Relaxed structures: amorphous Ge25Si8S43Se24

A learned potential made each cell by melting and quenching, and DFT then relaxed it at 0 K.

A cell of the glass, with its volume free (25 Ge, 43 S, 24 Se and 8 Si atoms), relaxed in r2SCAN+rVV10:
100
Lattice="14.3663 0 0 0 14.3663 0 0 0 14.3663" pbc="T T T"
S 3.562 0.394 0.107
S 8.971 8.332 0.283
Se 9.178 1.138 0.369
Si 10.342 13.602 0.82
S 2.932 6.57 0.86
S 6.1 5.893 0.98
S 2.366 11.558 1.115
Ge 10.256 6.882 1.415
S 9.452 11.777 1.393
Ge 3.681 9.632 1.543
S 11.785 3.473 1.911
Si 10.56 1.742 2.105
Si 4.362 5.684 2.175
S 11.738 14.343 2.251
Se 4.058 3.46 2.535
Se 6.689 13.785 2.48
Se 12.118 7.683 2.646
S 8.888 5.666 2.672
Ge 8.169 12.112 3.217
Ge 10.361 4.215 3.489
Se 4.98 10.628 3.485
Se 7.2 9.98 3.633
Se 1.534 9.092 3.662
S 9.412 2.232 3.84
S 1.223 5.496 3.833
Se 3.206 13.442 3.805
S 4.633 6.831 3.967
S 14.072 12.413 4.146
Ge 2.533 3.762 4.318
Se 0.836 2.139 4.478
Ge 5.419 13.92 4.455
Ge 2.51 7.149 4.596
Ge 11.587 7.232 4.915
Se 12.712 10.886 4.913
S 9.55 12.89 4.864
Se 5.951 1.786 5.021
Ge 2.021 0.331 5.402
Se 11.302 4.938 5.495
Ge 0.073 9.356 5.543
S 9.876 8.545 5.58
Se 0.18 13.378 6.107
S 13.392 7.468 6.176
S 6.065 12.633 6.153
S 3.465 4.114 6.337
Ge 8.136 13.336 6.52
S 7.449 6.193 6.573
Ge 4.496 2.215 6.817
S 2.231 6.89 6.803
Se 5.16 9.145 6.923
S 8.308 1.125 7.192
Si 9.026 7.392 7.183
Se 1.293 10.414 7.297
S 3.084 0.577 7.354
Se 12.008 0.126 7.506
Ge 2.974 8.803 7.689
Se 13.938 3.811 7.951
Ge 6.017 7.194 8.24
S 8.736 12.077 8.268
S 10.585 6.572 8.44
Ge 10.093 1.131 8.512
S 8.101 8.687 8.725
Se 5.655 2.948 8.765
S 10.385 3.277 8.997
S 14.241 7.287 9.329
S 0.614 13.038 9.371
Ge 12.923 13.83 9.608
Ge 12.516 3.086 9.692
Si 0.181 5.2 9.686
Se 2.38 4.63 9.85
S 5.621 13.521 9.78
Ge 7.753 13.075 9.995
Ge 9.491 7.529 10.111
Se 3.234 8.687 10.06
Ge 5.087 1.302 10.34
S 11.745 12.03 10.277
Se 9.199 0.509 10.789
S 2.918 1.069 10.788
Si 1.148 8.165 10.811
S 12.822 1.237 10.962
S 13.128 4.613 11.199
Ge 0.977 11.986 11.378
Se 14.178 9.908 11.487
S 8.431 6.316 11.641
S 10.752 8.648 11.551
S 8.301 11.719 11.716
Ge 10.245 12.816 11.698
S 3.15 11.841 11.846
Ge 2.721 5.315 12.066
S 4.792 6.116 12.158
S 5.763 2.181 12.263
S 1.225 6.937 12.575
Ge 3.569 1.851 12.781
Si 9.81 7.321 12.967
Se 0.333 13.466 13.1
S 2.393 3.604 13.514
S 11.487 12.949 13.489
Ge 2.538 12.887 13.763
S 11.113 5.94 13.934
Se 5.147 9.212 13.93
Si 4.725 7.013 14.109

A cell of the glass, with its volume free (25 Ge, 43 S, 24 Se and 8 Si atoms), relaxed in r2SCAN+rVV10:
100
Lattice="14.4649 0 0 0 14.4649 0 0 0 14.4649" pbc="T T T"
Se 2.597 0.688 0.023
S 4.727 0.044 0.198
Si 3.42 9.397 0.226
Si 6.747 9.553 0.15
S 5.035 10.771 0.507
S 8.446 10.674 0.772
S 6.595 7.57 0.923
S 5.807 3.445 1.069
Ge 7.881 2.682 1.251
Se 1.638 13.687 1.573
Si 5.365 1.427 1.676
S 3.188 8.099 1.912
S 7.358 0.672 2.035
S 12.611 12.039 2.089
S 11.104 0.705 2.175
S 13.728 8.501 2.353
Se 9.407 3.942 2.604
S 10.3 8.633 2.846
Ge 8.765 10.274 2.964
Ge 1.382 8.651 3.107
S 3.987 1.814 3.232
Ge 13.483 10.449 3.421
Ge 11.278 13.267 3.396
Ge 2.737 14.447 3.565
Ge 10.545 2.169 3.778
S 1.2 10.809 3.754
S 6.796 9.901 3.999
Se 9.157 12.369 3.967
S 4.177 12.772 4.031
Se 12.431 3.44 4.355
Se 6.913 6.237 4.52
S 1.427 6.93 4.549
Ge 9.313 5.818 4.567
Se 3.592 6.371 4.611
S 1.104 0.666 4.916
Ge 11.149 8.458 4.942
S 9.17 1.177 5.224
S 12.389 10.295 5.342
S 12.341 13.788 5.295
Ge 7.351 8.319 5.51
S 12.573 6.873 5.613
S 3.742 9.747 5.758
Ge 3.828 11.951 6.065
Ge 11.748 4.843 6.241
Ge 10.655 0.087 6.542
S 9.569 4.681 6.539
Se 9.461 8.687 6.547
S 4.083 0.973 6.946
Ge 3.536 5.698 6.875
Ge 1.923 0.315 6.996
Ge 13.498 2.05 6.996
S 5.812 12.404 7.044
Se 5.523 4.444 7.268
Se 1.92 12.434 7.309
S 9.411 12.786 7.309
Se 1.889 4.073 7.419
Se 6.557 8.337 7.759
Ge 4.321 9.011 7.782
Ge 3.848 2.923 7.967
S 11.493 1.309 8.1
Se 13.059 4.331 8.075
Se 2.847 7.319 8.449
Se 7.105 1.102 8.644
S 0.672 1.154 8.576
Ge 8.472 13.524 9.142
Ge 5.327 12.071 9.168
S 4.088 10.298 9.604
S 3.993 2.698 10.213
S 7.318 11.952 10.19
S 4.034 13.59 10.2
Ge 5.288 0.927 10.35
Se 9.394 3.825 10.516
S 12.014 11.212 10.523
Ge 8.389 1.713 10.692
S 9.797 14.45 10.651
S 12.329 7.4 10.923
S 0.75 9.505 10.965
S 12.647 1.713 11.232
Se 0.474 4.691 11.276
Ge 13.014 9.442 11.485
S 14.42 13.179 12.156
Se 6.662 1.273 12.25
Si 13.555 6.245 12.268
Se 7.104 9.076 12.401
Si 12.583 12.096 12.424
Se 6.268 5.251 12.487
Ge 13.558 3.249 12.557
Ge 8.502 4.476 12.631
Si 13.169 0.32 12.768
Se 3.553 8.112 12.792
Si 1.402 8.842 12.86
Si 7.307 7.057 13.427
S 11.468 13.631 13.396
Se 12.182 4.9 13.504
S 9.336 6.366 13.458
Se 12.63 10.209 13.689
S 9.092 2.638 13.802
S 0.087 7.39 13.754
Se 14.094 1.735 14.317
S 1.61 10.43 14.298

A cell of the glass, with its volume free (25 Ge, 43 S, 24 Se and 8 Si atoms), relaxed in r2SCAN+rVV10:
100
Lattice="14.0962 0 0 0 14.0962 0 0 0 14.0962" pbc="T T T"
S 11.773 10.259 0.02
S 4.513 9.91 0.144
S 1.208 7.224 0.242
Se 6.555 13.449 0.207
S 8.334 10.192 0.485
S 13.055 13.83 0.509
Ge 8.767 12.36 0.714
Se 12.87 4.545 1.142
Si 0.932 5.263 1.06
Ge 4.879 11.813 1.182
Se 2.755 12.835 1.284
S 10.105 1.952 1.369
S 6.56 7.659 1.823
Ge 11.523 0.315 2.065
Se 4.194 2.253 2.073
Si 0.836 7.731 2.298
Ge 7.323 9.67 2.39
Se 9.838 5.826 2.506
Se 7.245 3.864 2.567
Se 0.746 1.791 2.719
Se 12.708 8.082 2.657
S 1.71 9.623 2.67
Se 10.078 12.578 2.699
Si 12.098 5.902 2.822
Ge 2.796 0.504 2.881
Si 8.734 2.181 2.999
S 5.852 11.242 3.106
Se 1.608 5.756 3.205
S 7.321 0.594 3.357
Si 5.952 2.247 3.501
Se 5.695 7.049 3.746
Se 12.976 0.988 3.879
Se 8.837 9.302 4.165
Ge 10.077 4.896 4.667
S 12.308 5.193 4.826
Si 1.465 9.763 4.812
Se 3.596 13.677 4.91
Se 9.77 2.55 4.979
Se 0.207 11.667 5.093
Ge 7.482 7.653 5.253
S 5.581 2.865 5.5
S 3.446 9.729 5.601
S 0.606 8.04 5.72
S 1.973 2.72 6.077
S 3.744 6.002 6.124
S 11.126 13.604 6.143
Ge 3.903 1.552 6.186
Se 8.755 5.953 6.324
Ge 7.032 10.835 6.377
Ge 2.652 7.93 6.664
Se 7.65 0.227 6.903
S 6.508 8.577 6.995
Ge 0.352 11.978 7.466
S 9.127 10.813 7.573
Ge 9.478 12.95 7.553
S 12.036 2.83 7.71
Si 2.15 3.885 7.839
Ge 11.946 0.562 7.937
S 3.998 5.008 7.914
S 0.509 5.254 8.04
S 14.084 14.091 8.134
S 2.415 11.879 8.3
Se 4.238 0.959 8.439
Se 5.626 11.409 8.532
S 13.603 10.231 8.623
Ge 6.207 13.723 8.643
S 11.166 6.045 8.949
Se 2.738 8.066 8.978
Ge 1.627 10.096 9.386
Se 10.46 13.815 9.542
S 1.918 2.726 9.623
Ge 11.482 3.908 9.595
Ge 7.063 9.715 9.886
Ge 0.73 4.523 10.16
S 9.649 3.038 10.489
S 6.909 0.472 10.633
S 7.243 5.686 10.681
S 10.233 9.11 10.741
Ge 11.2 7.1 10.919
S 5.26 8.777 11.085
S 12.996 3.921 11.254
S 1.95 5.985 11.326
S 12.783 11.833 11.38
S 7.906 11.201 11.472
S 4.524 3.239 11.623
Si 8.855 4.652 11.649
S 13.18 7.887 11.632
S 4.292 12.485 11.637
Se 1.721 10.158 11.773
Ge 12.023 9.785 11.93
Ge 6.472 12.762 11.864
Ge 4.072 10.301 12.065
Ge 6.078 4.684 12.314
S 10.297 5.905 12.582
Ge 3.175 4.69 12.65
Se 9.818 13.406 13.01
S 7.833 3.682 13.251
Ge 11.919 12.357 13.375
S 4.748 5.974 13.573
S 1.802 3.641 14.067

A cell of the glass, with its volume free (25 Ge, 43 S, 24 Se and 8 Si atoms), relaxed in r2SCAN+rVV10:
100
Lattice="14.2971 0 0 0 14.2971 0 0 0 14.2971" pbc="T T T"
Ge 13.735 6.713 0.173
Se 1.16 12.674 0.223
S 12.771 1.007 0.316
S 7.569 11.783 0.763
S 1.488 6.145 0.871
Se 1.693 2.212 1.034
S 4.697 14.104 0.951
S 4.716 6.613 1.144
Ge 3.291 12.414 1.222
Ge 0.352 0.278 1.348
S 11.934 5.975 1.271
Se 11.563 12.029 1.302
S 8.333 8.177 1.376
S 5.407 2.859 1.694
Se 8.741 0.721 1.794
Ge 3.709 1.463 2.076
Ge 6.461 7.397 2.329
Ge 7.746 10.166 2.272
Ge 4.914 4.872 2.538
Ge 10 13.191 2.68
Ge 1.49 6.146 3.105
Se 5.786 9.405 3.355
Se 3.105 11.661 3.434
S 6.809 5.551 3.529
Se 14.199 14.148 3.639
Se 10.307 3.862 3.767
S 13.832 5.362 3.792
Ge 9.342 1.67 3.924
Se 3.047 4.552 3.923
Se 9.066 11.314 3.85
S 1.885 8.161 3.973
S 3.519 1.051 4.254
Ge 2.11 13.607 4.319
S 10.822 0.045 4.43
S 7.491 1.651 5.189
Se 10 7.327 5.54
Ge 10.36 5.006 5.907
Ge 13.839 6.169 5.871
S 4.764 7.135 6.02
Ge 2.571 7.517 6.02
S 13.453 8.376 6.01
Se 5.86 10.724 6.435
S 2.16 12.986 6.452
S 12.965 12.648 6.588
S 1.498 5.749 6.849
S 8.37 12.885 6.882
Ge 8.416 0.79 7.038
S 10.546 1.546 7.134
Se 12.421 4.741 7.08
S 0.208 1.536 7.178
Ge 11.532 8.262 7.155
S 10.593 10.3 7.308
S 8.775 4.578 7.403
Ge 4.741 8.891 7.418
S 2.524 9.259 7.407
Si 0.374 13.7 7.369
Si 12.053 11.576 8.2
Ge 6.701 12.109 8.15
Si 9.608 2.936 8.484
S 5.321 13.749 8.848
Se 7.753 1.721 9.095
Se 3.429 2.357 9.114
Ge 1.214 1.529 9.225
S 13.588 10.55 9.204
Se 11.788 7.256 9.325
Se 5.642 7.842 9.338
S 10.989 12.975 9.448
Se 0.877 13.475 9.568
Ge 12.419 1.712 9.682
S 7.738 10.954 9.719
S 11.011 3.548 9.927
Ge 6.018 9.805 10.541
S 4.031 10.869 10.495
S 14.285 2.798 10.555
Ge 12.439 9.179 10.578
S 7.804 4.787 10.787
Ge 4.746 12.955 10.859
Ge 3.827 1.957 11.433
Se 4.261 5.229 11.517
Si 11.243 12.302 11.45
Se 10.565 10.133 11.687
S 14.269 8.915 11.923
S 3.147 14.164 11.883
S 5.98 2.067 12.03
Si 6.208 4.19 12.088
S 6.475 12.951 12.267
S 13.156 12.543 12.379
S 13.316 5.567 12.59
S 6.706 9.193 12.564
Si 8.815 4.944 12.663
S 9.958 6.717 12.721
S 10.171 13.719 12.671
Se 2.911 3.717 12.763
Se 10.351 3.429 13.43
Ge 6.129 11.136 13.522
Si 11.43 5.411 13.575
S 7.126 4.768 13.93
Si 11.938 13.476 13.877
Se 13.566 9.055 13.976
Se 3.959 10.562 14.223

A cell of the glass, with its volume free (25 Ge, 43 S, 24 Se and 8 Si atoms), relaxed in r2SCAN+rVV10:
100
Lattice="14.3061 0 0 0 14.3061 0 0 0 14.3061" pbc="T T T"
Se 12.867 11.318 0.15
Se 0.634 0.003 0.216
Se 6.816 11.036 0.429
Se 4.464 2.733 0.631
Se 2.925 9.939 0.565
S 11.127 14.229 0.631
S 3.869 13.235 0.867
S 1.089 3.762 1.013
Si 11.35 7.826 1.045
S 9.285 7.269 1.115
Ge 3.785 7.836 1.137
Ge 6.475 1.606 1.33
Ge 13.05 13.35 1.341
S 8.137 3.076 1.458
S 12.712 6.223 1.478
Ge 4.699 11.246 1.45
Ge 2.719 2.823 2.188
Se 2.072 6.563 2.225
Se 5.883 7.922 2.202
Se 11.77 9.581 2.503
Se 12.698 2.375 2.946
S 6.053 0.37 3.137
Se 2.092 0.605 3.093
S 8.815 12.011 3.198
Ge 13.285 6.915 3.516
S 0.942 7.993 3.511
Ge 8.701 2.969 3.64
S 10.186 4.684 3.693
S 4.754 11.319 3.669
Se 13.308 12.983 3.673
Ge 14.101 0.877 4.045
S 9.698 0.985 3.978
Ge 7.961 13.918 4.021
Ge 5.32 9.199 4.13
Se 2.987 3.907 4.283
S 11.661 8.207 4.287
Ge 11.982 3.853 4.696
S 7.129 3.338 5.088
S 13.576 5.329 5.084
Ge 7.167 5.727 5.068
Ge 2.632 1.729 5.199
S 3.735 8.173 5.228
Ge 8.341 11.249 5.244
Se 7.348 9.126 5.359
S 7.326 13.102 6.02
Se 4.445 0.63 6.16
Se 0.502 1.361 6.242
S 10.223 10.874 6.405
S 11.529 2.651 6.544
S 5.421 5.431 6.768
S 8.618 6.305 6.948
Ge 4.639 7.754 7.335
S 2.641 6.563 7.879
Se 1.899 10.397 7.968
Si 7.118 5.467 8.085
Si 12.244 3.771 8.213
Ge 4.056 1.067 8.443
S 0.014 4.328 8.354
S 11.372 5.679 8.503
Ge 9.418 11.089 8.478
S 7.846 3.574 8.691
S 13.766 7.987 8.936
Ge 1.686 8.223 8.882
S 4.05 3.212 9.045
S 7.56 10.036 8.981
S 2.158 0.097 9.099
Se 9.421 13.359 9.226
Si 13.318 5.969 9.335
Se 6.133 0.386 9.366
Ge 6.112 2.72 9.786
S 11.098 10.446 9.85
Se 11.761 2.337 9.93
Se 6.379 6.722 9.949
Ge 8.72 8.217 9.993
S 4.406 11.894 9.992
Si 2.606 10.701 10.112
Si 2.995 13.33 10.74
Si 10.614 12.292 10.829
S 2.658 8.731 10.873
S 13.337 5.667 11.439
S 1.476 12.003 11.393
Ge 13.184 3.43 11.489
S 12.28 13.401 11.557
Se 1.052 2.491 11.681
S 6.255 3.303 11.918
Ge 7.089 5.372 11.87
S 3.739 0.45 12.115
Se 9.444 5.368 12.129
S 8.098 8.866 12.175
Se 5.879 11.431 12.599
S 9.6 11.966 12.702
Ge 9.47 7.513 13.199
S 11.588 8.297 13.287
Si 11.406 12.769 13.404
Ge 5.158 13.543 13.388
S 12.436 2.946 13.55
Se 4.111 6.295 13.623
S 7.023 0.403 13.836
Ge 0.223 2.252 13.881
S 6.316 6.041 13.869

A cell of the glass, with its volume free (25 Ge, 43 S, 24 Se and 8 Si atoms), relaxed in r2SCAN+rVV10:
100
Lattice="14.2494 0 0 0 14.2494 0 0 0 14.2494" pbc="T T T"
Ge 8.56 9.3 0.015
Se 2.254 10.82 0.04
S 9.862 4.895 0.102
Se 7.872 13.841 0.182
Se 1.091 8.728 0.257
S 11.71 13.341 0.318
S 3.496 13.834 0.319
Se 12.947 2.638 0.414
S 5.025 4.936 0.792
Se 13.012 6.223 0.85
Ge 6.176 6.86 1.105
S 10.301 8.543 1.172
Ge 11.632 4.34 1.357
Ge 9.764 13.403 1.463
Se 4.656 8.648 1.595
Ge 12.388 0.724 1.693
Se 7.525 10.626 1.749
S 7.339 2.735 2.181
S 0.148 0.416 2.625
Si 5.559 3.835 2.574
S 9.379 11.461 2.574
S 5.465 13.93 2.808
Se 10.429 0.856 3.023
Se 7.607 6.524 2.957
S 3.794 2.722 3.107
Se 1.8 11.472 3.407
S 10.833 4.324 3.451
S 12.358 11.589 3.484
Ge 7.429 0.692 3.623
S 12.28 7.864 3.671
Ge 14.193 12.829 3.858
Se 0.135 4.748 4.008
Si 4.656 1.022 4.185
Se 5.982 5.376 4.222
Ge 12.276 5.748 4.398
S 4.958 11.059 4.407
S 3.074 8.136 4.797
Si 3.201 12.114 5.075
Se 9.174 9.194 5.284
S 6.232 1.662 5.403
Se 2.987 0.107 5.497
Ge 11.396 8.382 5.651
Ge 12.231 11.72 5.723
Si 4.156 9.674 5.824
Se 3.179 4.478 6.079
S 13.86 13.204 6.052
Ge 0.828 4.676 6.25
S 10.371 12.656 6.482
Se 11.451 6.184 6.591
Ge 2.853 6.781 6.55
S 12.727 9.799 6.743
S 5.674 8.662 6.94
Ge 9.008 10.945 6.87
S 2.895 11.027 6.906
S 7.08 12.082 7.024
S 13.886 3.034 7.176
S 0.712 6.697 7.199
Se 4.236 7.614 8.273
S 10.388 2.534 8.462
S 8.842 10.097 8.935
Se 1.541 0.491 8.989
Si 7.131 11.354 9.033
Ge 0.518 2.62 9.209
Se 6.597 2.128 9.258
S 2.103 4.16 9.485
S 12.213 13.59 9.48
S 5.423 10.269 9.708
S 11.755 9.901 9.914
S 0.744 11.303 9.879
Ge 11.576 1.414 10.024
Ge 8.804 2.495 10.033
Ge 0.049 13.409 10.246
S 7.195 12.915 10.501
S 0.366 8.084 10.684
S 13.228 2.688 10.842
Si 13.651 9.997 10.898
S 3.589 13.087 10.929
Si 6.341 3.335 11.202
S 8.24 4.306 11.268
S 4.957 4.944 11.305
Ge 5.407 11.838 11.266
S 9.891 1.123 11.457
Ge 2.88 4.118 11.584
Se 10.919 7.307 11.855
S 3.788 8.375 11.94
Si 11.062 9.585 11.918
S 2.571 2.125 12.414
Ge 1.7 7.716 12.453
S 9.241 10.547 12.496
Se 0.233 13.811 12.591
S 6.176 1.813 12.741
Ge 2.45 13.102 12.821
Se 12.86 10.501 12.978
Se 1.566 5.429 13.054
S 5.793 11.169 13.345
Se 7.297 7.473 13.353
Ge 4.262 9.604 13.733
Ge 8.184 2.035 14.127
Ge 10.922 6.846 14.138
Ge 4.075 1.872 14.174
